Relaxed crystal structures

Ba4Fe2O7 (P4/mmm), relaxed in r2SCAN+U:
{"group": "P4/mmm", "cell": {"a": 3.988, "c": 13.535}, "sites": [["Ba", "1c", 0.5, 0.5, 0], ["Ba", "2h", 0.5, 0.5, 0.2895], ["Ba", "1b", 0, 0, 0.5], ["Fe", "2g", 0, 0, 0.1642], ["O", "4i", 0, 0.5, 0.1384], ["O", "2g", 0, 0, 0.304], ["O", "1d", 0.5, 0.5, 0.5]]}

BaFeO2 (Cmcm), relaxed in r2SCAN+U:
{"group": "Cmcm", "cell": {"a": 3.947, "b": 16.969, "c": 4.124}, "sites": [["Ba", "4c", 0, 0.3334, 0.25], ["Fe", "4c", 0, 0.0615, 0.25], ["O", "4c", 0, 0.1758, 0.25], ["O", "4c", 0, 0.9453, 0.25]]}

Ba6FeO7 (Immm), relaxed in r2SCAN+U:
{"group": "Immm", "cell": {"a": 3.881, "b": 4.006, "c": 35.529}, "sites": [["Ba", "4i", 0, 0, 0.4441], ["Ba", "4i", 0, 0, 0.1336], ["Ba", "4i", 0, 0, 0.2888], ["Fe", "2a", 0, 0, 0], ["O", "2d", 0.5, 0, 0.5], ["O", "4i", 0, 0, 0.0571], ["O", "4i", 0, 0, 0.3662], ["O", "4i", 0, 0, 0.2111]]}

Ba4FeO5 (P-4m2), relaxed in r2SCAN+U:
{"group": "P-4m2", "cell": {"a": 3.947, "c": 24.577}, "sites": [["Ba", "1b", 0.5, 0.5, 0], ["Ba", "2f", 0.5, 0.5, 0.1633], ["Ba", "2e", 0, 0, 0.2757], ["Ba", "2f", 0.5, 0.5, 0.3878], ["Ba", "1d", 0, 0, 0.5], ["Fe", "2e", 0, 0, 0.0828], ["O", "1a", 0, 0, 0], ["O", "2g", 0, 0.5, 0.0821], ["O", "2e", 0, 0, 0.1658], ["O", "2f", 0.5, 0.5, 0.2755], ["O", "2e", 0, 0, 0.3879], ["O", "1c", 0.5, 0.5, 0.5]]}

Ba4FeO5 (Immm), relaxed in r2SCAN+U:
{"group": "Immm", "cell": {"a": 3.865, "b": 4.042, "c": 24.436}, "sites": [["Ba", "4i", 0, 0, 0.419], ["Ba", "4i", 0, 0, 0.1938], ["Fe", "2a", 0, 0, 0], ["O", "2d", 0.5, 0, 0.5], ["O", "4i", 0, 0, 0.0826], ["O", "4i", 0, 0, 0.3058]]}

Ba4FeO5 (P1), relaxed in r2SCAN+U:
{"group": "P1", "cell": {"a": 5.501, "b": 6.69, "c": 6.785, "alpha": 74.54, "beta": 66.34, "gamma": 67.79}, "sites": [["Ba", "1a", 0, 0, 0], ["Ba", "1a", 0.1891, 0.2385, 0.3848], ["Ba", "1a", 0.4433, 0.4495, 0.712], ["Ba", "1a", 0.6732, 0.6039, 0.0967], ["Fe", "1a", 0.6727, 0.9456, 0.568], ["O", "1a", 0.2262, 0.5641, 0.0796], ["O", "1a", 0.5284, 0.8136, 0.4462], ["O", "1a", 0.6145, 0.9828, 0.852], ["O", "1a", 0.7484, 0.1941, 0.355], ["O", "1a", 0.9718, 0.364, 0.7627]]}

Ba4MgO5 (I4/m), relaxed in r2SCAN+U:
{"group": "I4/m", "cell": {"a": 8.335, "c": 5.407}, "sites": [["Ba", "8h", 0.2064, 0.3956, 0], ["Mg", "2a", 0, 0, 0], ["O", "2b", 0, 0, 0.5], ["O", "8h", 0.0865, 0.7457, 0]]}
